Relaxed structures: Fm-3m LiI(110) on I4/mcm SrS2(112)

2 cells of LiI(110) on 1 of SrS2(112), with [001] along [11-1]; the film is strained by +2.2% and −3.5% in the plane and +0.8% along its normal. The learned potential PET-MAD placed the film on the substrate, for up to three pairs of terminations. DFT then relaxed up to 6 Å on each side of the interface, with the rest of the substrate held and the rest of the film rigid, and the same atoms of each slab alone.

The interface (18 I, 18 Li, 28 S and 14 Sr atoms), relaxed in r2SCAN+rVV10:
78
Lattice="5.7617 0 0 0 8.6307 0 0 0 51.2" pbc="T T F"
S 4.644 6.473 6.883
S 3.701 1.102 7.606
S 3.706 3.219 7.606
Sr 0.785 4.351 7.7
Sr 0.781 8.599 7.701
S 3.04 6.478 8.248
S 1.259 2.158 9.779
Sr 3.385 0.006 10.463
Sr 3.382 4.313 10.462
S 0.512 5.419 10.486
S 0.517 7.526 10.486
S 5.45 2.159 11.192
S 3.808 6.473 12.64
Sr 0.14 0 13.336
S 3.021 1.106 13.336
S 3.021 3.209 13.336
Sr 0.14 4.315 13.336
S 2.234 6.473 14.033
S 0.576 2.158 15.499
Sr 2.67 0 16.196
Sr 2.67 4.315 16.196
S 5.551 5.422 16.196
S 5.551 7.524 16.196
S 4.763 2.158 16.892
S 3.106 6.473 18.359
Sr 5.199 0 19.055
S 2.319 1.106 19.055
S 2.319 3.209 19.055
Sr 5.199 4.315 19.055
S 1.531 6.473 19.752
S 5.621 2.155 21.244
Sr 1.972 0.003 21.9
Sr 1.972 4.307 21.9
S 4.864 5.412 21.899
S 4.865 7.528 21.899
S 4.054 2.155 22.663
S 2.445 6.468 23.959
S 1.554 1.089 24.787
S 1.557 3.215 24.787
Sr 4.509 4.347 24.76
Sr 4.506 8.588 24.76
S 0.816 6.468 25.287
Li 1.491 2.152 26.979
I 4.354 2.148 27.388
I 4.125 6.462 27.525
Li 1.329 6.461 27.597
I 1.365 0.018 29.48
I 1.364 4.271 29.479
Li 4.25 4.295 29.534
Li 4.251 8.626 29.532
Li 1.373 6.464 31.538
Li 1.359 2.146 31.587
I 4.241 2.143 31.619
I 4.251 6.458 31.64
I 1.367 4.299 33.735
Li 4.248 4.299 33.735
I 1.367 8.615 33.735
Li 4.248 8.615 33.735
Li 1.367 2.142 35.863
I 4.248 2.142 35.863
Li 1.367 6.457 35.863
I 4.248 6.457 35.863
I 1.367 4.299 37.992
Li 4.248 4.299 37.992
I 1.367 8.615 37.992
Li 4.248 8.615 37.992
Li 1.366 2.148 39.974
Li 1.366 6.463 39.974
I 4.247 2.14 40.089
I 4.247 6.455 40.089
I 1.366 4.303 42.144
I 1.366 8.619 42.144
Li 4.246 4.31 42.5
Li 4.246 8.625 42.5
Li 1.367 2.146 43.893
Li 1.367 6.461 43.893
I 4.248 2.148 44.402
I 4.248 6.463 44.402

The strained slab of Fm-3m LiI(110) alone (18 I and 18 Li atoms), relaxed in r2SCAN+rVV10:
36
Lattice="5.7617 0 0 0 8.6307 0 0 0 30.24" pbc="T T F"
I 4.25 2.134 6.583
I 4.25 6.45 6.583
Li 1.368 2.136 7.089
Li 1.368 6.452 7.089
Li 4.252 4.293 8.491
Li 4.252 8.608 8.491
I 1.371 4.294 8.844
I 1.371 8.61 8.844
I 4.247 2.135 10.889
I 4.247 6.45 10.889
Li 1.366 2.139 11
Li 1.366 6.455 11
I 1.37 4.293 12.989
Li 4.251 4.293 12.989
I 1.37 8.608 12.989
Li 4.251 8.608 12.989
Li 1.37 2.135 15.118
I 4.251 2.135 15.118
Li 1.37 6.451 15.118
I 4.251 6.451 15.118
I 1.37 4.293 17.246
Li 4.251 4.293 17.246
I 1.37 8.608 17.246
Li 4.251 8.608 17.246
Li 1.369 2.142 19.228
Li 1.369 6.457 19.228
I 4.249 2.133 19.344
I 4.249 6.449 19.344
I 1.369 4.297 21.399
I 1.369 8.612 21.399
Li 4.248 4.303 21.755
Li 4.248 8.619 21.755
Li 1.37 2.14 23.148
Li 1.37 6.455 23.148
I 4.251 2.141 23.657
I 4.251 6.457 23.657
